Relaxed structures: Cmcm ScGe2(001) on P-62m Pt2Ge(11-21)

2 cells of ScGe2(001) on 1 of Pt2Ge(11-21), with [100] along [1-213]; the film is strained by +3.2% and −4.9% in the plane and +0.5% along its normal. The learned potential PET-MAD placed the film on the substrate, for up to three pairs of terminations. DFT then relaxed up to 6 Å on each side of the interface, with the rest of the substrate held and the rest of the film rigid, and the same atoms of each slab alone.

The interface (43 Ge, 30 Pt and 14 Sc atoms), relaxed in r2SCAN+rVV10:
87
Lattice="7.5916 0 0 1.3085 7.478 0 0 0 38.4" pbc="T T F"
Ge 1.921 6.757 6.961
Pt 3.5 4.883 7.244
Pt 0.481 1.737 7.515
Pt 5.335 2.682 7.521
Pt 7.113 7.304 7.512
Ge 2.77 2.581 7.578
Ge 5.897 5.19 7.576
Pt 2.943 0.032 7.919
Pt 8.377 4.59 7.93
Ge 6.328 1.514 9.397
Pt 1.703 7.021 9.528
Pt 3.732 2.045 9.819
Pt 6.246 4.157 9.82
Pt 3.501 4.861 9.974
Pt 0.966 2.278 10.326
Pt 6.491 6.925 10.319
Ge 0.864 4.939 10.476
Ge 3.903 7.474 10.467
Ge 4.639 3.516 11.759
Pt 6.291 1.548 11.928
Pt 2.122 3.961 12.302
Pt 4.633 6.071 12.302
Pt 1.842 6.843 12.36
Pt 3.5 1.444 12.695
Pt 6.874 4.279 12.695
Ge 0.977 1.867 12.764
Ge 6.85 6.902 12.877
Ge 2.885 5.624 14.266
Pt 4.578 3.652 14.353
Pt 1.497 0.69 14.813
Pt 6.121 1.263 14.847
Pt 7.807 5.916 14.908
Ge 6.952 3.594 15.041
Pt 5.069 6.548 15.046
Pt 1.855 3.525 15.099
Ge 3.751 1.595 15.615
Ge 7.589 0.875 16.789
Ge 1.719 4.623 17.232
Ge 5.319 5.583 17.227
Pt 2.115 1.959 17.524
Pt 5.415 1.78 17.614
Pt 7.582 6.421 17.677
Pt 3.051 6.694 17.748
Pt 3.877 4.05 18.547
Pt 7.547 3.657 18.758
Sc 3.913 0.572 19.521
Sc 7.706 0.709 19.707
Ge 1.994 2.956 19.845
Ge 5.563 2.879 19.883
Ge 7.307 5.833 20.014
Ge 3.46 5.98 20.082
Ge 2.002 1.249 21.679
Ge 5.728 1.168 21.686
Ge 5.436 5.85 21.696
Ge 1.581 5.857 21.726
Sc 7.495 3.622 21.848
Sc 3.69 3.668 21.858
Sc 0.117 0.554 23.634
Sc 3.903 0.549 23.661
Ge 1.819 2.897 23.679
Ge 5.606 2.875 23.664
Ge 7.279 5.875 23.75
Ge 3.475 5.897 23.753
Ge 1.975 1.244 25.578
Ge 5.771 1.244 25.578
Sc 3.66 3.628 25.58
Sc 7.455 3.628 25.58
Ge 1.61 5.794 25.575
Ge 5.406 5.794 25.575
Ge 3.471 5.804 27.447
Ge 7.267 5.804 27.447
Sc 0.111 0.514 27.456
Sc 3.907 0.514 27.456
Ge 1.809 2.917 27.473
Ge 5.605 2.917 27.473
Ge 1.979 1.269 29.382
Ge 5.775 1.269 29.382
Sc 3.7 3.569 29.431
Sc 7.496 3.569 29.431
Ge 1.59 5.796 29.475
Ge 5.386 5.796 29.475
Ge 3.452 5.836 31.194
Ge 7.248 5.836 31.194
Sc 0.142 0.541 31.287
Sc 3.938 0.541 31.287
Ge 1.962 2.645 31.486
Ge 5.757 2.645 31.486

The strained slab of Cmcm ScGe2(001) alone (28 Ge and 14 Sc atoms), relaxed in r2SCAN+rVV10:
42
Lattice="7.5916 0 0 1.3085 7.478 0 0 0 25.6" pbc="T T F"
Ge 1.945 2.667 6.908
Ge 5.741 2.667 6.908
Sc 0.115 0.567 7.072
Sc 3.91 0.567 7.072
Ge 3.425 5.818 7.162
Ge 7.22 5.818 7.162
Sc 3.673 3.619 8.938
Sc 7.469 3.619 8.938
Ge 1.56 5.853 8.88
Ge 5.355 5.853 8.88
Ge 1.942 1.339 8.981
Ge 5.738 1.339 8.981
Sc 3.88 0.578 10.902
Sc 7.676 0.578 10.902
Ge 1.796 2.961 10.907
Ge 5.591 2.961 10.907
Ge 3.472 5.88 10.956
Ge 7.268 5.88 10.956
Ge 1.955 1.282 12.802
Ge 5.751 1.282 12.802
Sc 3.64 3.665 12.804
Sc 7.435 3.665 12.804
Ge 1.59 5.831 12.798
Ge 5.386 5.831 12.798
Sc 3.887 0.552 14.679
Sc 7.682 0.552 14.679
Ge 1.789 2.955 14.696
Ge 5.585 2.955 14.696
Ge 3.451 5.842 14.671
Ge 7.247 5.842 14.671
Ge 1.959 1.306 16.605
Ge 5.755 1.306 16.605
Sc 3.68 3.606 16.655
Sc 7.476 3.606 16.655
Ge 1.57 5.833 16.698
Ge 5.366 5.833 16.698
Ge 3.432 5.874 18.418
Ge 7.228 5.874 18.418
Sc 0.122 0.579 18.51
Sc 3.918 0.579 18.51
Ge 1.942 2.683 18.709
Ge 5.737 2.683 18.709
